Relaxed structures: In0.1875Ga0.8125Sb/In0.4375Al0.5625As0.5Sb0.5 on GaSb(001)

Each layer is strained to the substrate's lattice, and an alloy is one quasirandom cell.

A superlattice of the two layers (Al13As12Ga20In15Sb36), relaxed in r2SCAN:
96
Lattice="8.6394 0 0 0 8.6394 0 0 0 36.9226" pbc="T T T"
Ga 8.626 4.302 0.831
Ga 4.328 4.391 0.763
Ga 4.31 8.569 0.76
In 0.02 0.022 0.872
Sb 2.191 4.315 2.328
Sb 6.444 4.335 2.35
Sb 2.296 8.637 2.442
Sb 6.354 8.624 2.418
Ga 2.243 2.186 3.912
Ga 6.399 2.176 3.895
Ga 2.218 6.45 3.911
Ga 6.423 6.463 3.925
Sb 8.637 2.16 5.302
Sb 0.004 6.478 5.337
Sb 4.325 2.175 5.549
Sb 4.317 6.463 5.54
In 0.002 0.01 7.056
In 0 4.309 7.059
Ga 4.321 4.321 7.083
Ga 4.319 8.637 7.084
Sb 2.242 0.003 8.713
Sb 6.399 0.001 8.71
Sb 2.258 4.317 8.693
Sb 6.383 4.318 8.691
Ga 2.213 2.173 10.23
Ga 6.428 2.175 10.226
Ga 2.21 6.467 10.226
Ga 6.431 6.465 10.222
Sb -0.001 2.246 11.678
Sb 8.638 6.395 11.676
Sb 4.322 2.153 11.828
Sb 4.323 6.488 11.825
In 8.63 -0.001 13.309
Ga 0.002 4.322 13.31
Ga 4.317 4.321 13.337
Ga 4.327 0.001 13.373
Sb 2.161 4.326 14.865
Sb 6.477 4.321 14.856
Sb 2.227 8.638 14.946
Sb 6.412 0.005 14.979
Ga 2.177 2.178 16.423
Ga 6.461 2.202 16.45
Ga 6.453 6.445 16.44
Ga 2.187 6.467 16.438
Sb 0.014 2.242 17.941
Sb 0.001 6.411 17.927
Sb 4.304 2.172 17.985
Sb 4.321 6.481 18.004
Al 4.238 4.319 19.522
Al 4.322 0.016 19.556
Al 0.091 4.337 19.562
In 8.616 8.637 19.604
As 2.192 4.346 20.899
As 2.284 8.627 20.944
As 6.334 0.06 21.019
Sb 6.455 4.264 21.012
In 2.228 2.174 22.424
Al 6.401 2.037 22.48
In 2.281 6.482 22.493
In 6.344 6.584 22.618
Sb 8.562 2.1 23.976
Sb 0.034 6.522 24.123
Sb 4.389 2.141 24.195
As 4.27 6.524 24.257
Al 4.337 4.438 25.584
In 8.582 4.263 25.709
Al 4.244 8.551 25.713
In 0.093 0.048 25.843
Sb 2.28 4.235 27.214
As 2.315 0.059 27.255
Sb 6.323 4.359 27.333
Sb 6.365 8.598 27.346
Al 2.343 2.043 28.713
Al 6.303 2.16 28.819
In 2.215 6.548 28.803
Al 6.439 6.472 28.941
Sb 0.037 2.217 30.089
As 8.576 6.428 30.216
As 4.284 2.115 30.267
As 4.396 6.515 30.357
Al 4.24 4.305 31.542
Al 0.099 4.408 31.612
Al 4.335 0.013 31.689
In 8.605 8.587 31.738
As 2.203 4.365 32.931
Sb 6.453 4.246 33.024
As 2.278 8.609 33.056
As 6.346 0.059 33.166
In 2.195 2.2 34.469
Al 6.438 2.083 34.568
In 2.303 6.451 34.586
In 6.339 6.518 34.676
Sb 8.577 2.23 36.114
Sb 4.375 2.164 36.212
Sb 0.025 6.407 36.196
As 4.296 6.477 36.322
